Relaxed point defects in Fe2Pt (I41/amd)

Each is one defect in a periodic cell, named by the atoms that it adds and removes. Nearby atoms may have rearranged, and its site needn't be the most stable one. Unless it was free, the lattice is the bulk crystal's, which may come from another functional.

One interstitial Co atom (CoFe72Pt36, net moment 229.1 μB), relaxed in r2SCAN with the lattice free:
109
Lattice="-11.0075 0 0 5.5038 -5.6947 11.609 22.0151 0.0035 23.2196" pbc="T T T"
Fe -9.164 -0.986 2.911
Fe -5.835 -1.031 2.919
Fe -1.485 -1.031 2.919
Co -3.66 -0.281 2.913
Fe 0.07 -0.965 4.893
Fe 3.618 -0.965 4.893
Fe -3.66 -0.994 5.069
Fe 1.844 -0.977 6.747
Pt -3.66 -2.873 6.846
Pt 0.014 -2.878 6.835
Pt 3.673 -2.878 6.835
Fe -1.763 -0.958 6.781
Fe 5.451 -0.958 6.781
Fe 1.844 -2.953 8.736
Fe -5.494 -2.863 8.732
Fe -1.826 -2.863 8.732
Fe -3.66 -0.977 8.675
Fe 0.038 -0.982 8.678
Fe 3.649 -0.982 8.678
Fe 1.844 -4.763 10.635
Pt -0.012 -2.867 10.613
Pt 3.699 -2.867 10.613
Pt -3.66 -2.843 10.6
Fe 1.844 -0.973 10.59
Fe -1.814 -0.942 10.642
Fe 5.501 -0.942 10.642
Fe -1.819 -4.741 10.675
Fe 5.506 -4.741 10.675
Fe -1.84 -2.846 12.521
Fe 5.527 -2.846 12.521
Fe 1.844 -2.749 12.452
Pt 7.347 -4.745 12.609
Pt 3.676 -0.933 12.614
Pt 7.347 -0.95 12.595
Pt 11.018 -0.933 12.614
Pt 0.075 -4.755 12.688
Pt 3.612 -4.755 12.688
Fe 5.568 -4.72 14.5
Fe 9.127 -4.72 14.5
Fe 1.844 -3.78 14.512
Fe 7.347 -2.812 14.526
Fe 3.949 -2.738 14.543
Fe 10.746 -2.738 14.543
Fe 1.844 -1.127 14.538
Fe 5.561 -0.864 14.494
Fe 9.134 -0.864 14.494
Pt 0.045 -4.756 16.328
Pt 3.642 -4.756 16.328
Pt 7.347 -4.737 16.389
Pt 3.682 -0.952 16.411
Pt 11.013 -0.952 16.411
Pt 7.347 -0.93 16.415
Fe 5.545 -2.84 16.528
Fe 9.15 -2.84 16.528
Fe 12.851 -2.802 16.647
Pt 5.511 -4.754 18.425
Pt 9.184 -4.754 18.425
Fe 3.716 -2.863 18.413
Fe 10.979 -2.863 18.413
Fe 7.347 -2.823 18.373
Pt 12.851 -4.749 18.45
Pt 9.187 -0.935 18.458
Pt 12.851 -0.936 18.464
Pt 16.516 -0.935 18.458
Fe 3.69 -4.806 20.348
Fe 11.005 -4.806 20.348
Fe 7.347 -4.724 20.298
Fe 12.851 -2.851 20.303
Fe 9.226 -2.839 20.281
Fe 16.476 -2.839 20.281
Fe 11.037 -0.912 20.343
Fe 14.666 -0.912 20.343
Fe 18.355 -0.883 20.358
Pt 5.56 -4.758 22.203
Pt 9.135 -4.758 22.203
Pt 12.851 -4.769 22.193
Fe 7.347 -2.86 22.154
Fe 11.018 -2.893 22.227
Fe 14.684 -2.893 22.227
Pt 9.237 -0.951 22.22
Pt 12.851 -0.955 22.219
Pt 16.466 -0.951 22.22
Fe 18.355 -1.049 23.988
Fe 11.008 -4.763 24.132
Fe 14.694 -4.763 24.132
Pt 9.189 -2.873 24.218
Pt 12.851 -2.874 24.192
Pt 16.513 -2.873 24.218
Fe 11.052 -0.963 24.154
Fe 14.65 -0.963 24.154
Fe 18.355 -4.744 24.262
Fe 12.851 -4.763 26.133
Fe 11.071 -2.971 26.099
Fe 14.631 -2.971 26.099
Fe 18.355 -2.687 26.126
Fe 16.559 -4.757 26.152
Fe 20.151 -4.757 26.152
Pt 12.851 -2.895 28.008
Pt 16.514 -2.847 28.002
Pt 20.196 -2.847 28.002
Fe 14.717 -4.757 28.122
Fe 21.993 -4.757 28.122
Fe 18.355 -4.745 28.056
Fe 12.851 -4.759 29.956
Fe 16.541 -4.743 29.951
Fe 20.169 -4.743 29.951
Fe 14.722 -4.749 31.913
Fe 18.355 -4.736 31.922
Fe 21.988 -4.749 31.913
